Relaxed structures from a DFT study of the etch step (*O)3Si(OH) + HF(g) → (*O)2SiF(OH) + *OH (HF breaking the Si-O back bond) on amorphous SiO2 with 1.4 free OH per nm²

They can include metastable forms, forms that only their symmetry keeps from distorting, and reference structures, such as a clean host or a free molecule. Many lattices were held, and may come from another functional. Learned potentials proposed many of the starting structures, and made any amorphous part.

A slab (1 F, 9 H, 58 O and 29 Si atoms), relaxed in r2SCAN+rVV10 with the first 34 atoms held:
97
Lattice="12.0481 0 0 -0.1842 12.0409 0 0 0 25" pbc="T T F"
H 6.495 8.504 6
H 1.397 2.37 6.221
H 5.891 4.253 6.189
H 11.44 11.547 6.235
O 0.269 11.591 6.618
O 0.771 2.226 6.933
O 8.161 3.645 7.092
H 10.633 4.226 7.212
Si 6.606 3.958 7.436
Si 6.571 8.685 7.449
Si 0.771 0.764 7.654
O 7.192 10.182 7.744
H 2.94 4.14 7.884
Si 9.444 3.98 8.027
O 5.941 2.668 8.148
O 7.549 7.546 8.092
O 5.076 8.57 8.086
O 2.237 0.405 8.21
O 6.488 5.182 8.481
O 9.145 0.083 8.704
O 11.695 0.874 8.784
O 9.067 5.368 8.81
O 3.884 10.753 8.875
O 9.703 2.679 8.951
Si 7.654 6.183 8.968
Si 7.948 10.878 9.001
Si 3.326 0.06 9.347
Si 10.2 1.178 9.301
Si 4.285 9.267 9.312
O 8.806 9.659 9.647
O 2.968 8.441 9.835
O 6.863 11.426 10.101
O 5.329 9.28 10.562
O 2.308 11.819 10.685
Si 2.952 4.299 9.368
O 4.472 1.151 9.647
Si 5.325 2.513 9.626
O 2.967 5.888 9.585
O 4.329 3.717 9.997
O 1.73 3.63 10.221
O 7.337 6.417 10.536
O 6.586 2.611 10.627
Si 2.837 7.067 10.655
O 10.468 1.094 10.876
Si 9.118 9.486 11.29
O 1.417 6.937 11.421
O 9.13 3.244 11.545
Si 7.712 2.486 11.748
O 4.099 7.118 11.684
Si 7.084 11.595 11.677
Si 1.329 3.359 11.785
O 8.975 7.947 11.797
O 10.537 10.08 11.805
O 8.127 0.914 11.876
Si 10.435 2.32 11.93
O 11.766 3.215 11.88
Si 5.037 8.432 11.941
Si 7.66 6.998 12.005
O 7.967 10.315 12.084
Si 2.028 0.3 12.166
O 2.008 1.943 12.241
O 6.435 7.919 12.539
O 0.36 11.793 12.55
O 5.795 11.874 12.62
O 1.74 4.68 12.69
Si 1.116 6.211 12.846
O 4.274 9.431 12.92
O 7.816 5.826 13.11
Si 11.327 10.703 13.103
O 7.142 2.922 13.164
O 11.578 6.002 13.171
O 2.919 11.753 13.233
O 10.218 1.63 13.356
O 0.11 9.5 13.809
O 1.645 7.28 13.966
Si 3.665 10.501 13.954
Si 9.3 0.563 14.216
O 10.226 11.367 14.161
Si 6.263 0.003 14.252
O 7.696 11.699 14.316
Si 10.967 5.768 14.647
Si 7.321 2.569 14.74
O 9.601 4.938 14.701
Si 8.026 5.374 14.673
Si 1.269 8.727 14.675
O 2.581 9.674 14.813
O 4.917 11.08 14.856
O 6.113 1.475 14.954
O 8.696 1.792 15.194
F 10.597 7.22 15.22
O 7.246 4.082 15.32
H 7.84 7.482 15.418
O 0.071 5.092 15.551
O 7.636 6.579 15.672
O 0.803 8.51 16.203
H 11.882 4.599 16.338
H -0.057 8.102 16.331

A slab (1 F, 9 H, 58 O and 29 Si atoms), relaxed in r2SCAN+rVV10 with the first 34 atoms held:
97
Lattice="12.0481 0 0 -0.1842 12.0409 0 0 0 25" pbc="T T F"
H 6.495 8.504 6
H 1.397 2.37 6.221
H 5.891 4.253 6.189
H 11.44 11.547 6.235
O 0.269 11.591 6.618
O 0.771 2.226 6.933
O 8.161 3.645 7.092
H 10.633 4.226 7.212
Si 6.606 3.958 7.436
Si 6.571 8.685 7.449
Si 0.771 0.764 7.654
O 7.192 10.182 7.744
H 2.94 4.14 7.884
Si 9.444 3.98 8.027
O 5.941 2.668 8.148
O 7.549 7.546 8.092
O 5.076 8.57 8.086
O 2.237 0.405 8.21
O 6.488 5.182 8.481
O 9.145 0.083 8.704
O 11.695 0.874 8.784
O 9.067 5.368 8.81
O 3.884 10.753 8.875
O 9.703 2.679 8.951
Si 7.654 6.183 8.968
Si 7.948 10.878 9.001
Si 3.326 0.06 9.347
Si 10.2 1.178 9.301
Si 4.285 9.267 9.312
O 8.806 9.659 9.647
O 2.968 8.441 9.835
O 6.863 11.426 10.101
O 5.329 9.28 10.562
O 2.308 11.819 10.685
Si 2.976 4.294 9.353
O 3.067 5.887 9.519
Si 5.338 2.507 9.634
O 4.485 1.142 9.652
O 4.331 3.698 10.006
O 1.741 3.64 10.201
O 6.587 2.655 10.649
O 7.386 6.396 10.554
Si 2.862 7.04 10.602
O 10.47 1.084 10.871
O 1.404 6.799 11.272
Si 9.105 9.529 11.284
O 9.168 3.257 11.527
Si 7.738 2.518 11.749
O 4.095 7.12 11.667
O 10.515 10.174 11.741
Si 7.071 11.626 11.681
O 8.12 0.941 11.837
Si 1.371 3.324 11.762
O 9.018 7.988 11.763
Si 10.454 2.31 11.916
O 11.81 3.171 11.883
Si 7.744 7.01 12.009
Si 5.053 8.418 11.953
O 7.938 10.331 12.085
Si 2.026 0.293 12.161
O 2.092 1.935 12.229
O 6.448 7.849 12.532
O 0.31 11.915 12.497
O 5.786 11.939 12.634
O 1.792 4.63 12.673
Si 1.211 6.169 12.759
O 4.323 9.383 13.016
Si 11.33 10.766 13.023
O 8.072 5.881 13.137
O 7.229 2.969 13.19
O 10.194 1.631 13.34
O 11.747 6.111 13.347
O 2.824 11.637 13.254
O 0.224 9.564 13.571
O 1.948 7.31 13.682
Si 3.612 10.437 14.021
Si 9.335 0.54 14.235
O 10.273 11.369 14.153
Si 6.258 0.087 14.269
O 7.694 11.751 14.293
Si 1.201 8.581 14.418
Si 8.305 5.662 14.74
Si 7.526 2.64 14.753
F 8.726 8.929 14.844
O 2.479 9.555 14.87
O 4.857 11.175 14.859
O 6.241 1.584 14.988
Si 11.438 6.337 14.952
O 9.835 6.055 15.124
H 8.183 8.255 15.22
O 8.818 1.762 15.266
O 7.795 4.181 15.279
O 0.101 7.774 15.37
H 6.476 6.756 15.489
O 7.434 6.781 15.572
O 0.172 5.251 15.872
H 11.812 4.388 15.98

A slab (1 F, 9 H, 58 O and 29 Si atoms), relaxed in r2SCAN+rVV10 with the first 34 atoms held:
97
Lattice="12.0481 0 0 -0.1842 12.0409 0 0 0 25" pbc="T T F"
H 6.495 8.504 6
H 1.397 2.37 6.221
H 5.891 4.253 6.189
H 11.44 11.547 6.235
O 0.269 11.591 6.618
O 0.771 2.226 6.933
O 8.161 3.645 7.092
H 10.633 4.226 7.212
Si 6.606 3.958 7.436
Si 6.571 8.685 7.449
Si 0.771 0.764 7.654
O 7.192 10.182 7.744
H 2.94 4.14 7.884
Si 9.444 3.98 8.027
O 5.941 2.668 8.148
O 7.549 7.546 8.092
O 5.076 8.57 8.086
O 2.237 0.405 8.21
O 6.488 5.182 8.481
O 9.145 0.083 8.704
O 11.695 0.874 8.784
O 9.067 5.368 8.81
O 3.884 10.753 8.875
O 9.703 2.679 8.951
Si 7.654 6.183 8.968
Si 7.948 10.878 9.001
Si 3.326 0.06 9.347
Si 10.2 1.178 9.301
Si 4.285 9.267 9.312
O 8.806 9.659 9.647
O 2.968 8.441 9.835
O 6.863 11.426 10.101
O 5.329 9.28 10.562
O 2.308 11.819 10.685
Si 2.973 4.294 9.353
O 3.064 5.887 9.521
Si 5.337 2.509 9.634
O 4.485 1.142 9.652
O 4.327 3.698 10.006
O 1.737 3.642 10.201
O 7.39 6.397 10.555
Si 2.861 7.042 10.604
O 6.584 2.663 10.652
O 10.474 1.087 10.871
O 1.404 6.801 11.276
Si 9.105 9.53 11.285
O 9.169 3.261 11.525
Si 7.739 2.52 11.746
O 4.094 7.121 11.668
O 10.517 10.175 11.742
Si 7.072 11.628 11.68
O 8.121 0.944 11.825
Si 1.371 3.326 11.763
O 9.019 7.99 11.77
Si 10.454 2.313 11.916
O 11.81 3.174 11.889
Si 7.743 7.013 12.011
Si 5.052 8.419 11.953
O 7.941 10.335 12.085
Si 2.027 0.295 12.161
O 2.093 1.936 12.228
O 6.448 7.852 12.53
O 0.312 11.916 12.498
O 5.789 11.943 12.634
O 1.796 4.631 12.674
Si 1.215 6.169 12.763
O 4.321 9.387 13.013
Si 11.333 10.767 13.023
O 8.068 5.886 13.144
O 7.238 2.964 13.193
O 10.19 1.632 13.338
O 2.826 11.641 13.254
O 11.754 6.107 13.359
O 0.226 9.564 13.57
O 1.952 7.313 13.684
Si 3.614 10.441 14.02
Si 9.339 0.54 14.239
O 10.277 11.369 14.156
Si 6.261 0.09 14.267
O 7.698 11.757 14.287
Si 1.205 8.584 14.419
Si 8.302 5.663 14.746
Si 7.533 2.637 14.757
F 8.591 8.973 14.907
O 2.481 9.559 14.871
O 4.86 11.178 14.858
O 6.244 1.585 14.991
Si 11.435 6.344 14.96
O 9.83 6.077 15.122
O 8.825 1.758 15.274
O 7.804 4.178 15.281
H 8.081 8.26 15.26
O 0.105 7.78 15.373
H 6.462 6.665 15.597
O 7.418 6.76 15.593
O 0.152 5.26 15.896
H 11.788 4.4 16.005

A slab (1 F, 9 H, 58 O and 29 Si atoms), relaxed in r2SCAN+rVV10 with the first 34 atoms held:
97
Lattice="12.0481 0 0 -0.1842 12.0409 0 0 0 25" pbc="T T F"
H 6.495 8.504 6
H 1.397 2.37 6.221
H 5.891 4.253 6.189
H 11.44 11.547 6.235
O 0.269 11.591 6.618
O 0.771 2.226 6.933
O 8.161 3.645 7.092
H 10.633 4.226 7.212
Si 6.606 3.958 7.436
Si 6.571 8.685 7.449
Si 0.771 0.764 7.654
O 7.192 10.182 7.744
H 2.94 4.14 7.884
Si 9.444 3.98 8.027
O 5.941 2.668 8.148
O 7.549 7.546 8.092
O 5.076 8.57 8.086
O 2.237 0.405 8.21
O 6.488 5.182 8.481
O 9.145 0.083 8.704
O 11.695 0.874 8.784
O 9.067 5.368 8.81
O 3.884 10.753 8.875
O 9.703 2.679 8.951
Si 7.654 6.183 8.968
Si 7.948 10.878 9.001
Si 3.326 0.06 9.347
Si 10.2 1.178 9.301
Si 4.285 9.267 9.312
O 8.806 9.659 9.647
O 2.968 8.441 9.835
O 6.863 11.426 10.101
O 5.329 9.28 10.562
O 2.308 11.819 10.685
Si 2.979 4.291 9.355
O 3.064 5.885 9.524
Si 5.342 2.506 9.635
O 4.485 1.142 9.653
O 4.338 3.7 10.007
O 1.747 3.634 10.204
O 6.597 2.641 10.645
O 7.391 6.404 10.552
Si 2.865 7.041 10.605
O 10.462 1.072 10.869
O 1.408 6.806 11.282
Si 9.109 9.526 11.276
O 9.172 3.244 11.545
O 4.1 7.12 11.667
O 10.525 10.166 11.724
Si 7.069 11.623 11.684
Si 7.734 2.518 11.762
Si 1.369 3.318 11.764
O 9.018 7.995 11.785
O 8.115 0.938 11.867
Si 10.458 2.294 11.923
O 11.809 3.159 11.873
Si 7.741 7.006 12.013
Si 5.053 8.419 11.955
O 7.953 10.336 12.087
Si 2.032 0.292 12.164
O 2.091 1.93 12.231
O 6.459 7.872 12.525
O 0.32 11.897 12.505
O 5.79 11.922 12.645
O 1.785 4.627 12.673
Si 1.212 6.162 12.763
O 4.315 9.385 13.013
Si 11.33 10.755 13.012
O 8.073 5.893 13.142
O 7.212 2.982 13.191
O 10.222 1.582 13.334
O 11.742 6.123 13.347
O 2.833 11.641 13.255
O 0.201 9.531 13.565
O 1.943 7.301 13.696
Si 3.618 10.441 14.022
O 10.253 11.319 14.147
Si 9.331 0.52 14.229
Si 6.263 0.083 14.281
O 7.695 11.707 14.322
Si 1.212 8.585 14.407
Si 7.537 2.654 14.753
Si 8.255 5.696 14.765
Si 11.402 6.323 14.938
O 2.469 9.565 14.864
O 4.86 11.169 14.868
O 6.255 1.58 14.985
O 9.792 6.191 15.097
O 8.817 1.745 15.239
O 7.852 4.175 15.277
O 0.11 7.784 15.404
H 7.299 7.579 15.506
O 7.225 6.626 15.593
O 0.077 5.166 15.796
H 0.45 5.41 16.655
H 0.601 7.491 17.007
F 0.853 7.02 17.787

A slab (1 F, 9 H, 58 O and 29 Si atoms), relaxed in r2SCAN+rVV10 with the first 34 atoms held:
97
Lattice="12.0481 0 0 -0.1842 12.0409 0 0 0 25" pbc="T T F"
H 6.495 8.504 6
H 1.397 2.37 6.221
H 5.891 4.253 6.189
H 11.44 11.547 6.235
O 0.269 11.591 6.618
O 0.771 2.226 6.933
O 8.161 3.645 7.092
H 10.633 4.226 7.212
Si 6.606 3.958 7.436
Si 6.571 8.685 7.449
Si 0.771 0.764 7.654
O 7.192 10.182 7.744
H 2.94 4.14 7.884
Si 9.444 3.98 8.027
O 5.941 2.668 8.148
O 7.549 7.546 8.092
O 5.076 8.57 8.086
O 2.237 0.405 8.21
O 6.488 5.182 8.481
O 9.145 0.083 8.704
O 11.695 0.874 8.784
O 9.067 5.368 8.81
O 3.884 10.753 8.875
O 9.703 2.679 8.951
Si 7.654 6.183 8.968
Si 7.948 10.878 9.001
Si 3.326 0.06 9.347
Si 10.2 1.178 9.301
Si 4.285 9.267 9.312
O 8.806 9.659 9.647
O 2.968 8.441 9.835
O 6.863 11.426 10.101
O 5.329 9.28 10.562
O 2.308 11.819 10.685
Si 2.986 4.289 9.352
O 3.078 5.883 9.514
Si 5.342 2.501 9.632
O 4.484 1.14 9.65
O 4.34 3.695 10.01
O 1.749 3.632 10.194
O 6.603 2.622 10.633
O 7.399 6.399 10.557
Si 2.874 7.037 10.595
O 10.457 1.079 10.873
O 1.413 6.799 11.261
Si 9.102 9.522 11.278
O 9.164 3.248 11.536
O 4.099 7.115 11.665
O 10.519 10.17 11.714
Si 7.064 11.618 11.685
Si 7.732 2.515 11.757
Si 1.374 3.317 11.752
O 9.017 7.992 11.789
O 8.115 0.934 11.888
Si 10.456 2.307 11.919
O 11.813 3.166 11.867
Si 7.737 7.005 12.024
Si 5.049 8.418 11.955
O 7.947 10.333 12.088
Si 2.021 0.291 12.159
O 2.092 1.93 12.229
O 6.452 7.872 12.519
O 0.302 11.917 12.486
O 5.774 11.916 12.632
O 1.801 4.622 12.661
Si 1.211 6.154 12.736
O 4.29 9.379 13.003
Si 11.308 10.78 13
O 7.19 2.992 13.173
O 8.064 5.896 13.162
O 10.215 1.627 13.346
O 11.736 6.086 13.291
O 2.804 11.63 13.259
O 0.181 9.571 13.581
O 1.906 7.298 13.691
Si 3.592 10.426 14.02
O 10.227 11.358 14.116
Si 9.298 0.547 14.208
Si 6.235 0.079 14.27
O 7.669 11.725 14.316
Si 1.17 8.58 14.398
Si 7.479 2.664 14.739
Si 8.271 5.679 14.78
Si 11.436 6.259 14.896
O 2.442 9.547 14.86
O 4.833 11.165 14.858
O 6.208 1.583 14.962
O 9.863 5.955 15.1
O 8.776 1.775 15.221
O 7.744 4.189 15.28
O 0.005 7.769 15.327
O 7.43 6.753 15.639
O 0.269 5.239 15.794
H 10.562 8.608 15.783
H -0.056 4.342 15.906
H 7.906 7.566 15.851
F 9.664 8.862 15.93

A slab (1 F, 9 H, 58 O and 29 Si atoms), relaxed in r2SCAN+rVV10 with the first 34 atoms held:
97
Lattice="12.0481 0 0 -0.1842 12.0409 0 0 0 25" pbc="T T F"
H 6.495 8.504 6
H 1.397 2.37 6.221
H 5.891 4.253 6.189
H 11.44 11.547 6.235
O 0.269 11.591 6.618
O 0.771 2.226 6.933
O 8.161 3.645 7.092
H 10.633 4.226 7.212
Si 6.606 3.958 7.436
Si 6.571 8.685 7.449
Si 0.771 0.764 7.654
O 7.192 10.182 7.744
H 2.94 4.14 7.884
Si 9.444 3.98 8.027
O 5.941 2.668 8.148
O 7.549 7.546 8.092
O 5.076 8.57 8.086
O 2.237 0.405 8.21
O 6.488 5.182 8.481
O 9.145 0.083 8.704
O 11.695 0.874 8.784
O 9.067 5.368 8.81
O 3.884 10.753 8.875
O 9.703 2.679 8.951
Si 7.654 6.183 8.968
Si 7.948 10.878 9.001
Si 3.326 0.06 9.347
Si 10.2 1.178 9.301
Si 4.285 9.267 9.312
O 8.806 9.659 9.647
O 2.968 8.441 9.835
O 6.863 11.426 10.101
O 5.329 9.28 10.562
O 2.308 11.819 10.685
Si 2.954 4.3 9.366
O 4.472 1.151 9.648
Si 5.326 2.513 9.627
O 2.978 5.89 9.578
O 4.327 3.715 9.998
O 1.729 3.64 10.223
O 7.334 6.416 10.536
O 6.584 2.616 10.629
Si 2.84 7.065 10.651
O 10.469 1.095 10.875
Si 9.117 9.482 11.291
O 1.417 6.925 11.41
O 9.129 3.247 11.545
Si 7.711 2.489 11.75
O 4.097 7.119 11.686
Si 7.089 11.598 11.676
Si 1.325 3.36 11.783
O 8.973 7.942 11.79
O 10.539 10.071 11.818
O 8.128 0.917 11.865
Si 10.433 2.323 11.928
O 11.764 3.216 11.873
Si 5.039 8.431 11.941
Si 7.659 6.992 12.009
O 7.972 10.319 12.085
Si 2.028 0.305 12.163
O 2.009 1.945 12.238
O 6.437 7.923 12.536
O 0.359 11.799 12.543
O 5.801 11.877 12.624
O 1.731 4.676 12.699
Si 1.111 6.206 12.838
O 4.27 9.43 12.921
O 7.807 5.818 13.109
Si 11.325 10.716 13.103
O 7.143 2.912 13.169
O 11.584 6.042 13.182
O 2.915 11.754 13.233
O 10.22 1.623 13.349
O 0.132 9.534 13.833
O 1.698 7.287 13.933
Si 3.678 10.512 13.949
Si 9.31 0.568 14.224
O 10.241 11.372 14.18
Si 6.276 0.012 14.255
O 7.707 11.703 14.314
Si 10.868 6.039 14.644
Si 1.302 8.722 14.622
Si 7.337 2.575 14.747
O 9.628 5.022 14.708
Si 8.04 5.392 14.683
F 10.252 7.509 14.822
O 2.59 9.687 14.823
O 4.924 11.089 14.855
O 6.129 1.478 14.966
O 8.709 1.793 15.2
O 7.273 4.087 15.32
H 7.953 7.467 15.484
O 7.598 6.593 15.666
O 11.888 5.694 15.835
O 0.772 8.293 16.106
H 0.359 6.446 16.161
H 0.167 8.889 16.555

A slab (1 F, 9 H, 58 O and 29 Si atoms), relaxed in r2SCAN+rVV10 with the first 34 atoms held:
97
Lattice="12.0481 0 0 -0.1842 12.0409 0 0 0 25" pbc="T T F"
H 6.495 8.504 6
H 1.397 2.37 6.221
H 5.891 4.253 6.189
H 11.44 11.547 6.235
O 0.269 11.591 6.618
O 0.771 2.226 6.933
O 8.161 3.645 7.092
H 10.633 4.226 7.212
Si 6.606 3.958 7.436
Si 6.571 8.685 7.449
Si 0.771 0.764 7.654
O 7.192 10.182 7.744
H 2.94 4.14 7.884
Si 9.444 3.98 8.027
O 5.941 2.668 8.148
O 7.549 7.546 8.092
O 5.076 8.57 8.086
O 2.237 0.405 8.21
O 6.488 5.182 8.481
O 9.145 0.083 8.704
O 11.695 0.874 8.784
O 9.067 5.368 8.81
O 3.884 10.753 8.875
O 9.703 2.679 8.951
Si 7.654 6.183 8.968
Si 7.948 10.878 9.001
Si 3.326 0.06 9.347
Si 10.2 1.178 9.301
Si 4.285 9.267 9.312
O 8.806 9.659 9.647
O 2.968 8.441 9.835
O 6.863 11.426 10.101
O 5.329 9.28 10.562
O 2.308 11.819 10.685
Si 2.949 4.298 9.368
O 4.472 1.151 9.647
Si 5.325 2.514 9.627
O 2.964 5.887 9.586
O 4.326 3.716 9.997
O 1.726 3.628 10.219
O 7.336 6.417 10.537
O 6.583 2.616 10.631
Si 2.838 7.067 10.654
O 10.469 1.095 10.876
Si 9.118 9.486 11.291
O 1.418 6.943 11.422
O 9.13 3.245 11.545
Si 7.712 2.487 11.75
O 4.1 7.117 11.684
Si 7.086 11.597 11.677
Si 1.327 3.359 11.784
O 8.973 7.946 11.799
O 10.538 10.077 11.809
O 8.128 0.915 11.87
Si 10.434 2.32 11.931
O 11.764 3.215 11.885
Si 5.035 8.433 11.941
Si 7.656 7 12.006
O 7.968 10.317 12.084
Si 2.027 0.3 12.166
O 2.005 1.942 12.24
O 6.433 7.924 12.539
O 0.361 11.789 12.553
O 5.796 11.876 12.62
O 1.743 4.682 12.684
Si 1.117 6.212 12.843
O 4.269 9.434 12.915
O 7.804 5.829 13.114
Si 11.328 10.699 13.107
O 7.148 2.918 13.17
O 11.578 6.006 13.161
O 2.919 11.756 13.233
O 10.216 1.63 13.358
O 0.109 9.495 13.814
O 1.644 7.275 13.97
Si 3.663 10.503 13.953
Si 9.303 0.56 14.22
O 10.229 11.366 14.166
Si 6.264 0.003 14.251
O 7.698 11.701 14.313
Si 10.977 5.727 14.634
Si 7.326 2.565 14.746
O 9.603 4.911 14.669
Si 8.033 5.365 14.67
Si 1.27 8.724 14.679
O 2.58 9.676 14.811
O 4.918 11.079 14.853
O 6.117 1.473 14.958
O 8.701 1.788 15.204
O 7.25 4.078 15.326
F 10.635 7.164 15.259
H 7.856 7.473 15.417
O 0.074 5.004 15.51
O 7.68 6.569 15.685
H 11.861 4.394 16.204
O 0.813 8.511 16.209
H -0.023 8.059 16.345

A slab (1 F, 9 H, 58 O and 29 Si atoms), relaxed in r2SCAN+rVV10 with the first 34 atoms held:
97
Lattice="12.0481 0 0 -0.1842 12.0409 0 0 0 25" pbc="T T F"
H 6.495 8.504 6
H 1.397 2.37 6.221
H 5.891 4.253 6.189
H 11.44 11.547 6.236
O 0.269 11.59 6.618
O 0.771 2.226 6.933
O 8.161 3.645 7.092
H 10.634 4.226 7.212
Si 6.606 3.958 7.436
Si 6.571 8.685 7.449
Si 0.771 0.764 7.654
O 7.192 10.182 7.744
H 2.94 4.14 7.884
Si 9.444 3.98 8.027
O 5.941 2.668 8.148
O 7.549 7.546 8.092
O 5.076 8.57 8.086
O 2.237 0.405 8.21
O 6.488 5.182 8.481
O 9.145 0.083 8.704
O 11.695 0.874 8.784
O 9.067 5.368 8.81
O 3.884 10.753 8.875
O 9.703 2.679 8.951
Si 7.654 6.183 8.968
Si 7.948 10.878 9
Si 3.326 0.06 9.346
Si 10.2 1.178 9.301
Si 4.285 9.267 9.312
O 8.806 9.659 9.647
O 2.968 8.441 9.835
O 6.863 11.426 10.101
O 5.329 9.28 10.562
O 2.308 11.819 10.685
Si 2.956 4.312 9.372
Si 5.328 2.521 9.631
O 2.967 5.898 9.619
O 4.473 1.155 9.653
O 4.333 3.728 9.993
O 1.742 3.639 10.228
O 7.335 6.424 10.53
O 6.582 2.655 10.642
Si 2.816 7.082 10.684
O 10.477 1.08 10.866
Si 9.127 9.504 11.292
O 1.393 6.93 11.456
O 9.155 3.252 11.559
Si 7.726 2.506 11.745
O 4.071 7.159 11.724
Si 7.096 11.621 11.674
O 8.137 0.937 11.817
O 11.774 3.204 11.829
Si 1.334 3.36 11.788
O 8.984 7.962 11.783
O 10.547 10.087 11.82
Si 10.453 2.307 11.914
Si 7.687 6.998 11.991
Si 5.05 8.446 11.954
O 7.976 10.337 12.088
Si 2.044 0.307 12.169
O 2.019 1.947 12.243
O 6.445 7.895 12.547
O 0.386 11.786 12.566
O 1.727 4.674 12.714
O 5.835 11.931 12.651
Si 1.119 6.211 12.9
O 4.365 9.471 12.965
O 7.878 5.806 13.07
Si 11.366 10.683 13.115
O 7.186 2.918 13.183
O 2.957 11.776 13.221
O 10.242 1.543 13.302
O 11.613 6.011 13.363
O 0.165 9.472 13.785
O 1.739 7.277 13.974
Si 3.707 10.545 13.969
Si 9.372 0.524 14.236
O 10.286 11.327 14.211
Si 6.313 0.065 14.28
O 7.745 11.732 14.327
O 11.098 3.772 14.648
Si 10.983 5.371 14.72
Si 7.936 5.605 14.701
Si 1.323 8.719 14.672
Si 7.456 2.613 14.753
O 2.611 9.71 14.808
O 4.943 11.162 14.877
O 6.24 1.53 15.022
H 10.434 3.192 15.046
H 6.677 7.425 14.951
O 9.497 5.872 15.059
O 8.839 1.816 15.202
O 7.529 4.129 15.315
O 6.961 6.649 15.442
F 11.887 5.889 15.929
O 0.806 8.483 16.175
H 0.43 7.622 16.381
